Relaxed structures: Y3Pt on amorphous HfSiO4

The learned potential PET-MAD made the oxide and the electrode by melting and quenching. DFT then relaxed the atoms toward forces of 0.1 eV/Å.

A periodic stack of oxide and electrode (Hf19O76Pt11Si19Y31), relaxed in r2SCAN:
156
Lattice="10.5 0 0 0 10.5 0 0 0 24.8966" pbc="T T T"
O 6.948 2.477 0.312
O 1.446 1.23 0.356
O 7.757 7.666 0.527
Si 10.487 1.924 0.595
O 2.552 9.377 0.553
O 5.689 9.431 0.938
Hf 9.86 8.6 0.965
O 3.577 4.381 1.111
O 6.161 5.267 1.163
O 0.267 6.897 1.236
O 4.254 7.051 1.401
O 3.947 1.218 1.518
Hf 5.925 0.992 1.647
Si 4.594 5.521 1.65
Si 6.961 8.647 1.58
O 8.955 4.994 1.774
O 8.12 9.775 1.819
Hf 7.443 3.734 1.941
Hf 2.182 0.046 2.139
O 10.192 1.98 2.163
O 0.217 9.85 2.292
Si 10.031 6.028 2.392
O 5.557 2.922 2.495
Hf 3.603 2.999 2.581
O 7.696 1.836 2.858
O 9.188 7.362 2.994
O 6.669 7.953 3.047
Hf 9.225 0.562 3.292
O 4.34 5.189 3.28
O 2.312 1.613 3.474
O 0.432 5.411 3.528
O 2.825 9.314 3.527
O 7.284 4.287 4.005
Si 8.025 7.854 3.997
O 4.093 7.422 4.633
O 8.361 9.297 4.588
Y 6.165 2.244 4.673
O 3.969 2.944 4.693
Si 4.209 5.825 4.778
Si 2.691 8.367 4.842
Si 3.382 1.349 4.904
O 1.363 7.547 4.962
O 9.88 0.948 5.095
O 7.758 6.734 5.148
Y 5.226 9.687 5.136
Si 7.142 5.205 5.312
Hf 0.966 5.6 5.471
O 0.332 3.74 5.592
O 5.526 5.371 5.62
O 2.981 5.26 5.663
O 2.204 1.247 6.046
O 3.211 9.197 6.12
Hf 0.442 2.126 6.533
O 7.823 4.679 6.648
Y 8.51 10.383 6.645
O 0.046 6.077 7.141
Pt 5.79 1.015 7.265
Y 4.058 3.875 7.431
O 9.277 1.746 7.637
Y 8.519 6.624 7.758
Y 2.921 10.496 7.873
Y 7.608 3.131 8.297
Si 1.81 2.74 8.933
Pt 9.474 8.796 9.079
Y 0.961 5.76 9.172
Y 10.067 0.932 9.649
Y 6.903 9.754 9.659
Y 4.554 7.105 9.782
Y 4.836 1.829 9.948
Pt 5.318 4.493 9.975
Pt 7.561 1.861 10.869
Pt 2.204 1.053 11.014
Y 1.285 8.777 11.003
Y 8.44 7.024 11.277
Y 9.688 3.621 11.594
Y 2.78 3.823 11.555
Pt 5.932 8.284 11.972
Pt 0.854 6.006 12.081
Y 6.359 3.8 12.758
Y 4.214 10.353 12.765
Y 7.802 0.05 13.044
Y 3.426 6.865 13.102
Y 1.015 0.796 13.595
Pt 8.707 5.38 13.636
Y 10.381 7.817 14.192
Y 6.743 7.245 14.544
Y 0.688 4.34 14.651
Pt 6.17 1.638 14.812
Pt 2.458 8.911 14.863
Y 3.946 3.076 15.659
Pt 10.051 2.04 15.809
Y 7.681 4.226 16.072
Y 4.724 9.981 16.139
Y 2.953 6.476 16.512
Y 7.959 0.526 16.633
O 7.377 6.627 16.618
Y 0.969 10.198 16.89
O 6.82 9.107 17.796
Si 7.289 7.504 17.961
Y 0.671 3.047 18.139
Si 3.575 1.468 18.219
O 4.541 0.045 18.331
O 6.674 3.988 18.472
O 2.005 0.816 18.605
O 8.761 7.555 18.678
O 3.253 6.451 18.759
O 7.156 1.356 18.945
Hf 5.067 5.221 18.857
O 6.174 6.836 18.947
O 0.341 9.273 19.06
O 9.111 3.121 19.276
O 0.639 6.683 19.259
Si 7.468 2.928 19.386
Si 10.1 7.89 19.473
Hf 6.181 10.192 19.499
O 3.953 2.284 19.648
O 1.808 4.434 19.711
Si 2.042 6.035 19.753
Hf 1.091 0.16 20.439
O 1.015 2.234 20.455
O 7.444 9.107 20.642
O 4.314 4.828 20.718
O 7.334 3.052 21.013
Hf 2.791 3.16 21.016
Hf 9.553 2.34 21.117
O 9.791 7.957 21.13
O 4.988 10.286 21.051
O 2.289 6.498 21.305
Si 8.31 8.429 21.786
O 1.63 9.227 21.888
O 2.829 1.154 22.022
O 10.33 3.771 22.205
Si 4.356 0.545 22.282
O 7.789 7.102 22.508
O 0.221 0.779 22.638
Hf 3.975 5.622 22.569
O 8.344 1.603 22.701
O 5.285 1.732 22.838
O 2.943 4.047 22.811
Hf 1.086 7.427 22.77
O 8.575 9.508 23.005
Hf 6.778 2.943 23.171
O 5.773 4.694 23.199
Si 9.272 0.426 23.302
O 3.971 9.988 23.473
Si 9.931 4.437 23.604
O 10.479 5.947 23.574
O 5.313 7.129 23.613
Hf 1.878 10.362 23.647
O 2.782 7.031 23.735
O 8.273 4.5 23.764
Hf 7.016 6.175 24.04
O 0.36 8.882 24.152
O 10.378 3.363 24.771
Hf 4.087 8.271 24.757
O 9.451 0.742 24.886

A periodic stack of oxide and electrode (Hf19O76Pt11Si19Y31), relaxed in r2SCAN:
156
Lattice="10.5 0 0 0 10.5 0 0 0 25.8776" pbc="T T T"
Hf 9.956 4.265 0.07
O 8.853 0.536 0.296
O 3.891 4.91 0.256
O 1.808 7.177 0.305
O 2.527 10.132 0.323
O 1.426 3.936 0.448
O 5.201 0.439 0.499
O 3.493 2.296 0.963
Si 2.923 3.865 1.01
O 7.434 8.327 0.965
Hf 5.636 8.991 0.997
Hf 1.182 8.972 1.118
Hf 8.66 6.881 1.464
O 9.655 2.674 1.601
Si 9.457 1.079 1.695
O 6.003 3.273 1.825
O 7.133 5.707 1.935
O 9.79 5.114 2.012
O 0.356 0.315 2.068
Hf 5.058 1.664 2.257
O 4.432 8.141 2.361
O 10.098 8.076 2.485
O 3.079 4.261 2.588
O 6.065 10.308 2.732
Si 6.659 4.431 2.779
O 8.422 0.693 2.87
O 2.097 9.252 3.105
Hf 9.752 3.728 3.523
O 7.817 3.678 3.605
Si 3.482 8.534 3.556
Si 7.392 10.226 3.643
O 2.387 2.117 3.821
O 8.003 8.705 3.832
O 5.615 5.011 3.901
Hf 1.101 0.621 4.043
Si 2.516 3.726 3.991
Si 9.624 8.432 4.012
O 5.283 1.938 4.216
O 1.141 4.531 4.327
O 3.123 7.239 4.505
O 4.202 9.604 4.58
O 10.188 9.751 4.775
O 9.895 7.181 4.975
O 7.213 0.239 5.177
O 3.517 4.108 5.218
Si 5.039 4.652 5.338
O 9.443 4.395 5.531
O 2.158 0.209 5.904
Hf 0.33 5.739 5.906
Hf 6.019 1.674 6.032
Si 3.602 9.995 6.022
Si 3.465 6.994 6.06
O 4.869 6.135 6.172
O 5.917 3.715 6.301
O 2.231 6.241 6.759
O 3.526 8.498 6.795
Y 8.824 10.119 6.773
O 4.587 0.449 6.891
Y 9.093 3.334 7.373
Y 1.879 1.373 7.969
Y 6.272 6.324 8.153
Y 1.91 8.192 8.745
Y 2.065 4.94 8.786
Pt 7.582 8.803 9.094
Pt 10.243 0.192 9.179
Y 4.992 9.542 9.19
Y 9.541 6.819 9.326
Y 7.628 1.359 9.494
Pt 7.918 4.375 9.779
Pt 4.163 6.691 10.053
Y 5.216 4.004 10.406
Pt 2.88 2.636 10.696
Y 0.11 2.631 10.873
Y 2.076 10.463 11.081
Y 6.911 6.901 11.482
Pt 9.894 5.238 11.576
Y 9.154 9.741 11.738
Pt 1.137 7.941 11.885
Y 2.173 5.277 12.132
Y 5.46 0.945 12.401
Y 4.003 8.175 12.724
Y 8.144 3.49 12.941
Pt 6.723 9.095 13.397
Pt 10.312 1.444 13.585
Y 2.657 2.166 13.817
Y 9.716 6.841 13.816
Y 5.204 4.589 14.251
Y 1.105 9.503 14.421
Y 8.037 0.499 15.048
Y 0.139 3.73 15.403
Pt 8.22 5.193 15.395
Pt 5.557 2.139 15.454
Y 2.622 6.338 15.453
Y 6.59 7.452 15.559
Y 4.51 10.169 15.677
Y 7.144 3.798 17.351
Y 9.911 6.924 17.377
Y 3.804 3.122 17.508
Y 4.425 6.369 18.53
O 0.378 8.471 18.663
O 0.471 0.757 18.809
O 10.364 3.297 19.458
O 9.981 5.956 19.464
O 4.904 2.466 19.608
O 7.876 4.154 19.592
Si 0.254 9.834 19.56
O 2.347 2.379 19.722
O 2.725 6.825 19.797
Si 0.736 1.999 19.862
Si 9.422 4.526 20.03
O 9.308 9.632 20.277
Hf 5.982 4.008 20.503
Hf 0.94 7.392 20.513
Si 3.701 1.942 20.582
O 4.944 5.642 20.65
O 1.416 9.423 20.69
O 3.675 0.402 20.939
O 0.333 1.297 21.253
O 9.546 4.58 21.651
O 1.384 5.735 21.672
Hf 3.359 6.426 21.795
O 3.955 2.966 21.852
O 7.001 10.491 21.996
O 7.381 7.669 22.081
Hf 8.632 9.245 22.051
Hf 3.026 9.436 22.147
O 6.795 3.962 22.291
O 1.222 3.305 22.395
O 4.684 8.008 22.397
Si 0.446 4.68 22.482
O 10.24 7.912 22.472
Si 6.164 7.716 23.143
Hf 0.769 1.516 23.184
Si 6.325 0.072 23.447
O 9.468 0.135 23.45
Si 3.642 3.395 23.432
O 3.439 5.011 23.415
O 2.016 10.47 23.489
O 4.71 0.222 23.56
O 2.344 7.404 23.626
O 0.25 5.178 24.003
O 5.986 6.317 23.966
O 6.611 9.042 24.07
O 2.579 2.372 24.155
Hf 6.51 4.357 24.154
O 7.208 1.18 24.3
O 4.974 3.058 24.303
Hf 0.38 7.34 24.348
O 9.916 2.286 24.566
Si 8.8 1.055 24.65
Hf 3.59 0.866 25.191
O 8.056 4.036 25.233
Hf 3.424 6.586 25.168
O 4.58 8.063 25.511
O 10.465 8.892 25.466
O 9.482 6.366 25.653

A periodic stack of oxide and electrode (Hf19O76Pt11Si19Y31), relaxed in r2SCAN:
156
Lattice="10.5 0 0 0 10.5 0 0 0 25.5665" pbc="T T T"
O 2.766 6.065 0.383
Hf 0.6 2.902 0.473
O 7.717 10.261 0.621
Hf 10.264 6.914 0.805
Si 1.811 9.75 0.856
O 0.988 8.386 1.084
O 9.191 2.627 1.166
O 5.02 7.763 1.211
Si 4.773 9.373 1.265
O 8.62 7.614 1.497
O 0.942 0.482 1.568
O 3.227 9.623 1.628
Hf 3.948 6.286 1.861
O 6.862 3.126 1.969
O 1.691 3.06 2.131
O 4.184 4.137 2.251
O 0.237 5.549 2.25
Hf 7.827 9.251 2.367
O 5.753 9.918 2.421
O 6.119 5.556 2.713
Si 5.748 3.928 2.813
O 3.939 1.644 2.92
Si 3.075 2.979 2.883
O 9.616 9.72 3.01
Si 0.337 0.236 3.11
Hf 8.444 2.306 3.197
O 2.956 6.811 3.464
O 7.425 0.716 3.606
O 8.656 5.618 3.739
O 10.262 1.608 3.783
Si 10.272 5.612 3.772
Si 7.175 6.269 3.817
O 7.138 7.87 3.883
O 1.55 10.136 3.976
Hf 5.392 0.84 4.082
O 5.706 3.19 4.228
O 2.855 3.496 4.405
O 0.456 6.913 4.495
O 4.191 9.785 4.479
O 0.327 4.344 4.72
Si 2.065 6.938 4.811
O 8.194 3.185 4.947
Si 2.706 9.794 5.033
O 6.519 5.76 5.205
Si 1.827 4.166 5.437
O 2.378 8.284 5.658
O 2.338 5.663 5.787
O 5.451 1.148 6.089
Hf 6.589 3.946 6.244
Y 9.793 2.545 6.287
O 2.575 0.209 6.353
Y 6.645 7.677 6.45
O 1.696 3.111 6.659
Hf 3.641 1.897 7.008
O 4.791 3.586 7.047
Y 6.625 0.652 8.106
Y 10.01 6.727 8.107
Y 2.605 9.177 8.106
Pt 7.221 5.782 8.312
Pt 7.887 8.651 8.851
Y 1.246 3.205 9.077
Y 8.438 3.593 9.284
Y 4.916 4.053 9.252
Y 9.927 0.037 9.529
Y 5.425 7.58 9.635
Y 3.711 1.053 10.24
Pt 0.962 8.371 10.355
Pt 6.39 1.983 10.69
Y 2.078 5.966 10.772
Y 8.914 7.097 11.155
Pt 10.265 4.466 11.464
Y 6.932 9.866 11.645
Y 3.318 8.699 12.323
Y 8.663 2.329 12.412
Pt 5.78 7.112 12.406
Y 1.696 2.693 12.667
Y 0.054 9.74 13.071
Y 5.237 2.08 13.52
Y 7.608 5.382 13.845
Y 0.537 5.967 13.82
Pt 8.468 8.166 13.958
Y 3.955 5.54 14.486
Y 5.777 8.417 14.815
Pt 2.265 7.961 14.851
Y 2.616 0.217 15.204
Pt 2.846 3.064 15.235
Y 7.963 0.34 15.298
Y 10.155 2.837 15.41
Pt 7.259 3.026 15.416
Y 10.252 8.07 16.247
Y 4.972 2.244 17.067
Y 1.752 4.784 17.214
Pt 4.422 5.055 17.417
Y 7.115 5.163 17.505
Y 3.449 7.739 17.463
O 1.341 7.021 17.946
O 10.07 8.61 18.864
O 5.554 0.007 19.233
Si 0.405 7.25 19.229
O 2.906 0.83 19.391
O 10.016 5.904 19.454
O 8.304 10.427 19.479
O 6.882 5.071 19.741
O 0.384 0.432 19.841
O 3.603 8.716 19.784
O 1.415 2.975 19.94
Si 4.043 10.277 19.904
Si 9.734 9.816 19.981
Si 6.884 9.88 20.04
Hf 4.841 4.794 20.146
Si 1.616 1.407 20.247
O 6.899 8.279 20.257
O 2.86 5.403 20.599
O 1.221 7.364 20.607
O 9.476 3.87 20.782
O 4.882 2.981 20.898
Hf 0.94 4.715 20.892
Hf 8.365 5.643 20.907
O 4.206 0.248 21.45
O 5.061 6.561 21.357
Hf 3.224 7.381 21.447
O 9.662 9.05 21.412
O 6.651 10.328 21.593
O 7.352 2.518 21.657
O 1.826 1.265 21.936
Hf 5.704 1.629 22.122
O 9.857 1.85 22.128
Si 8.757 3.101 22.099
O 10.164 5.971 22.112
Hf 6.329 8.149 22.247
O 1.919 9.069 22.284
O 7.657 6.66 22.572
Hf 0.307 7.865 22.583
O 1.207 3.735 22.693
Si 0.75 2.137 22.866
O 4.375 8.549 22.85
O 2.055 6.615 22.999
Hf 3.213 10.189 23.233
O 4.148 1.672 23.596
O 3.958 4.395 23.574
O 8.781 3.333 23.795
Hf 8.83 5.445 23.837
O 7.018 9.044 23.894
O 6.862 1.262 24.164
Hf 2.227 5.104 24.276
O 0.678 1.758 24.41
O 9.977 7.264 24.364
Si 4.091 3.055 24.503
O 2.155 10.018 24.888
Si 6.763 10.282 24.878
O 0.298 4.777 25.18
O 2.658 3.206 25.284
O 7.62 4.974 25.321
Hf 7.441 3.022 25.438
O 5.429 3.157 25.37
O 5.167 10.076 25.401

A periodic stack of oxide and electrode (Hf19O76Pt11Si19Y31), relaxed in r2SCAN:
156
Lattice="10.5 0 0 0 10.5 0 0 0 25.4507" pbc="T T T"
Si 10.282 2.156 0.249
O 1.229 5.143 0.404
O 9.274 7.163 0.379
O 10.415 0.561 0.501
O 3.42 3.83 0.533
O 2.942 0.478 0.865
O 6.138 2.964 0.939
Si 7.699 3.162 1.049
Hf 0.638 6.962 1.048
O 6.346 7.916 1.017
O 8.083 4.704 1.065
Hf 4.365 2.046 1.165
O 0.264 2.876 1.641
O 8.874 9.351 1.641
O 1.113 9.123 1.716
Si 10.23 10.145 1.82
O 3.849 8.795 1.948
Si 2.657 9.852 1.969
Hf 2.06 4.194 2.084
Hf 8.245 6.337 2.097
O 5.663 0.755 2.309
O 2.35 6.377 2.297
O 8.085 2.256 2.474
O 10.103 6.296 2.625
O 3.073 2.554 2.784
Hf 5.516 8.575 3.002
O 10.312 0.466 3.207
Si 6.784 1.454 3.248
O 2.509 10.368 3.538
Hf 10.095 2.518 3.607
O 7.58 5.101 3.626
O 7.512 7.764 3.604
O 4.63 7.008 3.716
O 0.932 3.942 3.754
Si 3.143 6.378 3.751
O 3.334 4.767 3.851
O 7.497 0.222 4.07
O 6.259 2.527 4.3
O 4.901 9.648 4.544
O 9.992 8.425 4.656
Hf 2.582 3.17 4.917
O 2.144 6.926 4.911
Si 8.505 7.845 4.908
Si 3.555 10.45 4.851
O 0.899 1.774 5.102
O 9.116 3.533 5.123
Si 8.022 4.778 5.114
O 3.833 1.483 5.311
Hf 0.583 10.119 5.266
O 8.811 6.289 5.542
Si 7.664 0.002 5.676
O 2.529 9.749 5.906
O 9.208 0.448 6.048
Hf 0.623 6.266 5.99
O 7.728 8.859 5.965
Hf 5.573 2.747 6.168
O 1.331 4.387 6.258
O 6.955 4.374 6.293
O 3.902 3.772 6.406
O 6.543 0.776 6.539
Y 10.301 2.526 7.036
Y 2.189 8.7 7.865
Y 2.748 4.604 8.149
Y 9.528 9.627 8.131
Y 7.485 4.199 8.719
Y 6.176 0.781 8.847
Y 5.532 7.456 9.16
Pt 0.25 3.585 9.533
Y 10.317 6.463 9.695
Pt 4.062 9.667 9.795
Y 2.013 1.098 9.984
Pt 7.62 6.286 10.549
Y 9.103 1.64 10.595
Pt 4.165 5.536 10.577
Pt 0.324 9.324 10.61
Y 8.12 8.967 11.34
Y 2.646 7.745 11.443
Y 1.896 4.264 11.647
Y 5.374 3.252 11.706
Y 8.704 4.487 12.499
Y 4.681 10.297 12.49
Pt 2.955 2.021 12.771
Y 5.884 6.586 12.827
Y 0.958 0.089 13.327
Y 7.774 1.013 13.893
Y 10.378 7.33 13.882
Pt 2.812 8.538 14.123
Pt 7.646 8.368 14.189
Pt 6.67 3.751 14.317
Y 3.068 5.822 14.799
Y 0.717 3.31 14.956
Y 4.372 2.352 15.281
Y 5.28 8.744 15.566
Pt 10.069 0.886 15.784
Y 7.784 5.942 15.801
Y 1.388 9.103 16.564
Y 8.052 2.693 16.74
Y 8.491 9.367 16.753
Pt 2.874 3.824 17.063
Y 0.89 5.502 17.796
Y 4.786 5.721 17.907
O 6.742 4.423 18.014
O 10.173 8.986 18.229
Y 0.744 2.011 18.379
O 6.941 1.942 18.853
Si 6.72 3.494 19.325
O 8.17 10.244 19.261
Si 9.662 9.679 19.588
O 5.603 10.272 19.601
Hf 3.215 3.434 19.713
O 1.251 3.907 19.755
Si 6.947 0.645 19.9
O 2.568 1.479 19.858
O 0.039 6.213 19.884
O 3.515 5.53 20.027
O 0.117 0.368 20.127
O 4.492 7.853 20.196
O 5.421 3.656 20.293
O 1.5 8.579 20.339
O 7.906 3.868 20.393
Hf 9.988 4.308 20.628
Si 0.344 7.543 20.747
O 9.417 8.456 20.721
Si 5.139 9.242 20.778
Hf 1.964 0.019 21.099
Si 4.06 6.572 21.132
O 7.073 1.096 21.427
O 6.477 8.824 21.573
O 3.906 9.946 21.573
Hf 6.69 4.57 21.949
O 5.383 6.023 21.88
O 0.144 3.142 22.076
O 8.292 5.807 22.052
O 0.521 7.123 22.307
O 3.079 6.933 22.396
Hf 7.938 7.759 22.358
O 2.169 1.397 22.669
O 1.9 9.347 22.998
Si 1.387 2.797 23.058
Si 1.817 7.749 23.094
O 2.439 4.045 23.157
O 6.477 3.3 23.324
Hf 6.404 1.284 23.412
O 9.055 8.778 23.543
Hf 3.735 10.493 23.764
O 6.804 7.584 24.086
O 0.773 2.566 24.535
O 1.826 7.186 24.616
O 4.531 8.874 24.567
O 7.25 0.085 24.701
O 4.677 1.508 24.665
Hf 2.91 5.259 24.658
O 4.613 6.257 25.015
Si 5.441 7.624 25.036
Hf 8.085 8.908 25.242
O 8.724 2.5 25.409

A periodic stack of oxide and electrode (Hf19O76Pt11Si19Y31), relaxed in r2SCAN:
156
Lattice="10.5 0 0 0 10.5 0 0 0 25.9257" pbc="T T T"
O 2.049 9.848 0.088
O 4.734 8.32 0.307
O 10.338 2.517 0.469
O 7.061 5.265 0.911
Si 6.131 3.915 0.972
O 7.801 7.861 1.047
O 4.555 4.369 1.172
O 9.755 10.313 1.2
O 9.578 6.058 1.5
Hf 1.057 6.343 1.654
Si 2.071 9.641 1.738
O 3.357 6.412 1.79
O 6.159 10.061 1.778
Si 5.047 8.895 1.861
O 1.865 4.401 2.035
O 1.183 8.306 1.96
Hf 8.052 9.574 2.044
Hf 10.281 1.63 2.214
O 6.567 2.95 2.171
Si 3.401 4.834 2.261
O 3.588 9.433 2.314
O 1.476 0.43 2.54
Hf 7.755 6.46 2.695
O 5.71 7.762 2.841
O 8.329 1.004 2.914
O 8.977 3.342 3.108
Si 7.619 2.449 3.295
O 8.568 8.301 3.52
O 0.944 6.304 3.72
O 3.849 4.483 3.777
O 0.638 2.315 3.93
Hf 0.069 4.343 4.123
O 9.067 5.806 4.097
O 6.532 5.762 4.157
Hf 10.267 7.727 4.627
O 6.785 2.383 4.667
O 3.542 1.478 4.801
Hf 5.189 7.173 4.84
O 0.606 9.487 4.805
Hf 1.645 0.739 4.944
Si 3.26 4.756 5.3
O 4.692 9.014 5.356
O 1.713 4.352 5.482
O 3.62 6.288 5.632
Hf 5.095 2.141 5.713
Y 7.928 5.438 5.95
O 4.176 3.844 6.32
O 9.728 7.029 6.369
O 0.817 1.566 6.556
Si 4.145 9.702 6.699
O 2.581 10.1 6.651
O 5.085 0.573 6.948
Y 0.553 3.568 7.329
O 4.551 8.882 8.062
Si 9.348 6.597 8.163
Y 1.097 0.269 8.32
Y 6.599 7.761 8.308
Y 4.623 4.545 8.554
Y 5.216 0.577 9.242
Y 8.107 4.027 9.314
Y 3.617 7.955 10.023
Pt 10.382 2.575 10.215
Y 0.57 5.389 10.45
Y 9.332 8.44 10.467
Pt 5.79 3.013 10.617
Y 2.66 2.493 10.663
Pt 1.965 9.981 10.893
Pt 6.455 9.04 11.004
Y 7.875 1.071 11.388
Y 6.379 6.208 11.563
Pt 3.274 5.652 11.713
Pt 9.334 6.463 12.638
Y 4.225 10.299 12.693
Y 1.276 7.878 12.84
Y 0.743 0.926 12.988
Y 4.942 3.595 13.201
Y 8.69 3.747 13.404
Y 1.634 4.401 13.627
Y 7.573 8.648 13.731
Pt 8.805 0.847 14.103
Y 4.185 6.952 14.427
Pt 6.877 5.825 14.624
Pt 2.328 9.443 14.865
Y 6.465 1.117 15.288
Pt 0.351 2.708 15.499
Y 9.65 6.394 15.486
Y 2.99 1.548 15.696
Pt 4.825 9.583 16.169
Y 10.369 10.13 16.237
Y 5.411 4.315 16.613
Y 1.943 4.657 16.936
Y 6.442 7.497 17.026
Y 8.83 2.815 17.366
Y 2.611 8.376 17.473
O 1.192 9.866 18.235
Y 5.696 0.398 18.489
O 5.998 5.635 18.603
O 8.066 7.299 18.577
Si 9.589 8.069 18.581
O 8.755 4.624 18.902
Hf 0.6 0.753 19.468
O 2.287 1.772 19.471
Hf 4.158 5.417 19.534
O 9.777 2.385 19.65
O 10.4 7.073 19.691
O 2.424 6.359 19.841
O 9.254 9.349 19.799
O 4.193 3.544 20.05
Hf 7.444 5.922 19.966
Si 9.604 3.909 20.092
O 6.647 9.783 20.223
O 0.509 4.63 20.409
O 4.61 0.987 20.533
Si 3.462 2.179 20.49
Si 0.96 6.217 20.538
Si 7.988 9.027 20.792
O 7.86 7.471 21.135
O 5.64 5.88 21.235
O 8.485 4.285 21.299
O 0.843 0.261 21.389
O 7.234 1.976 21.445
Hf 6.035 0.508 21.928
O 2.867 2.369 21.991
O 0.998 6.57 22.111
O 7.915 9.726 22.324
Si 7.682 3.235 22.351
O 3.726 4.767 22.508
Si 5.289 5.252 22.727
Si 1.286 0.042 22.896
O 6.449 4.123 22.899
Si 2.89 3.51 23.133
O 2.878 10.458 23.218
O 5.467 1.639 23.398
O 8.708 2.782 23.486
O 1.381 3.849 23.533
O 0.711 9.084 23.462
O 5.804 9.512 23.644
Si 7.403 9.077 23.81
O 0.474 0.972 24.021
Hf 1.145 7.112 23.982
O 7.659 7.525 24.099
O 5.181 5.963 24.193
O 3.065 7.799 24.254
O 3.654 3.107 24.509
Hf 10.303 3.227 24.544
O 9.722 5.138 24.705
Hf 3.878 9.731 24.742
Si 4.942 2.159 24.822
O 8.323 9.945 24.834
Hf 10.281 9.885 25.227
O 10.212 7.791 25.315
O 6.104 3.044 25.545
O 1.912 6.042 25.588
Hf 3.898 6.535 25.622
Hf 8.569 6.496 25.585
O 4.474 0.869 25.662

A periodic stack of oxide and electrode (Hf19O76Pt11Si19Y31), relaxed in r2SCAN:
156
Lattice="10.5 0 0 0 10.5 0 0 0 25.1541" pbc="T T T"
Si 3.709 4.144 0.001
O 5.282 3.728 0.076
O 7.343 5.261 0.15
O 3.35 5.737 0.087
Si 6.566 6.7 0.213
O 3.268 8.32 0.183
Si 6.886 3.706 0.345
Si 2.911 9.899 0.294
O 7.547 7.842 0.739
O 0.09 6.024 0.783
O 6.849 0.087 0.928
Si 10.352 10.292 0.907
Si 3.755 7.002 1.039
O 4.095 0.137 1.083
O 1.523 10.267 1.163
O 3.032 3.489 1.316
O 5.34 6.758 1.276
O 7.484 3.177 1.736
O 9.688 9.064 1.676
O 9.996 1.079 1.827
Si 5.493 0.238 1.895
Hf 7.809 9.034 2.309
O 0.272 3.269 2.384
O 3.091 7.124 2.466
Hf 0.214 5.248 2.618
O 5.407 1.534 2.796
Hf 8.902 2.611 2.946
Si 3.123 3.782 2.897
O 5.734 9.434 2.881
Hf 1.157 1.159 3.161
O 2.109 4.947 3.351
O 8.058 0.443 3.466
O 2.733 2.318 3.568
O 4.541 4.016 3.595
O 9.132 4.578 3.759
O 0.53 6.823 3.933
O 7.655 7.877 3.948
O 1.465 10.236 4.322
Hf 2.974 6.77 4.425
Hf 4.651 2.16 4.547
O 10.369 1.789 4.613
O 3.446 8.786 4.681
O 7.825 2.592 4.824
Si 7.599 0.952 4.939
O 5.026 6.823 4.854
Hf 5.392 8.835 4.923
O 6.058 0.582 5.295
Si 0.242 6.889 5.52
Si 7.894 7.395 5.489
O 3.236 5.29 5.836
O 3.458 1.082 5.856
Hf 8.947 4.157 5.9
O 7.554 5.829 5.891
O 9.425 7.74 5.921
O 8.625 0.435 6.08
O 5.311 3.223 6.112
O 0.078 5.369 6.109
O 1.633 7.519 6.094
Hf 2.448 9.868 6.127
Si 10.081 1.193 6.152
Hf 5.194 5.251 6.28
O 6.883 8.357 6.311
O 0.579 0.152 6.866
O 9.88 2.617 6.954
Y 4.93 1.404 7.558
Y 2.139 5.615 7.73
Y 6.019 8.677 8.378
Y 7.797 5.843 8.796
Pt 4.763 6.096 8.816
Y 10.342 9.342 8.951
Y 9.825 3.282 9.16
Pt 0.117 6.209 9.675
Y 3.011 8.395 9.896
Pt 4.823 0.198 10.107
Y 2.351 1.443 10.243
Y 5.23 3.663 10.443
Pt 8.148 8.259 10.445
Y 7.458 0.611 10.621
Y 2.122 4.985 11.184
Y 5.699 6.92 11.513
Y 8.315 4.59 12.004
Y 0.1 7.578 12.051
Pt 1.822 9.931 12.093
Y 10.253 1.327 12.516
Y 4.567 10.017 12.945
Pt 5.636 4.527 13.122
Y 7.992 8.967 13.389
Y 3.349 2.783 13.727
Y 6.979 1.959 14.108
Y 10.455 4.303 14.558
Y 3.82 6.621 14.652
Pt 9.849 7.219 14.83
Y 1.209 9.607 14.859
Y 7.202 5.924 15.222
Pt 5.941 8.658 15.238
Pt 9.564 1.302 15.346
Pt 2.4 4.353 15.822
Y 4.739 0.351 16.432
Y 8.729 9.091 16.69
Pt 2.998 8.674 16.83
Y 1.07 6.587 17.025
Y 1.183 2.125 17.081
Y 4.734 4.003 17.326
Y 8.074 2.383 17.49
Y 5.356 7.51 17.791
Si 7.365 5.273 17.893
O 10.191 8.639 18.537
O 10.112 1.922 18.82
O 8.374 4.276 18.866
O 5.961 5.424 19.029
O 2.327 1.449 19.092
O 10.41 6.097 19.095
Y 1.725 9.749 19.169
O 3.895 3.644 19.558
Hf 10.231 4.15 19.577
O 8.011 0.777 19.767
Si 10.207 7.568 19.757
Si 2.837 2.555 20.149
Si 9.527 1.27 20.191
O 6.258 2.648 20.187
O 1.2 7.783 20.434
O 1.558 3.523 20.668
Hf 5.485 4.463 20.665
Si 6.755 1.237 20.751
O 9.068 7.88 20.845
O 5.602 0.138 20.905
O 10.379 0.144 20.955
O 9.427 2.679 21.028
O 3.423 1.89 21.521
O 2.305 9.781 21.528
O 6.648 7.524 21.568
O 4.46 5.975 21.741
O 6.938 4.547 22.046
Hf 2.282 7.621 22.084
Hf 4.107 0.096 22.234
O 7.499 1.536 22.215
Si 8.113 7.959 22.164
Si 5.331 7.169 22.436
O 4.222 8.386 22.429
Hf 8.42 3.489 22.594
Hf 1.37 3.684 22.724
O 1.547 5.856 22.771
Hf 0.745 10.445 22.843
O 7.948 9.407 22.879
O 0.717 1.871 23.04
O 8.735 6.935 23.255
O 0.868 8.263 23.341
O 10.068 4.375 23.522
O 5.444 0.332 23.694
O 2.992 3.599 23.833
O 5.837 6.95 23.941
Hf 7.303 0.441 23.993
Hf 10.455 6.385 24.019
O 2.629 10.474 23.957
O 7.594 2.701 24.388
O 9.928 10.461 24.517
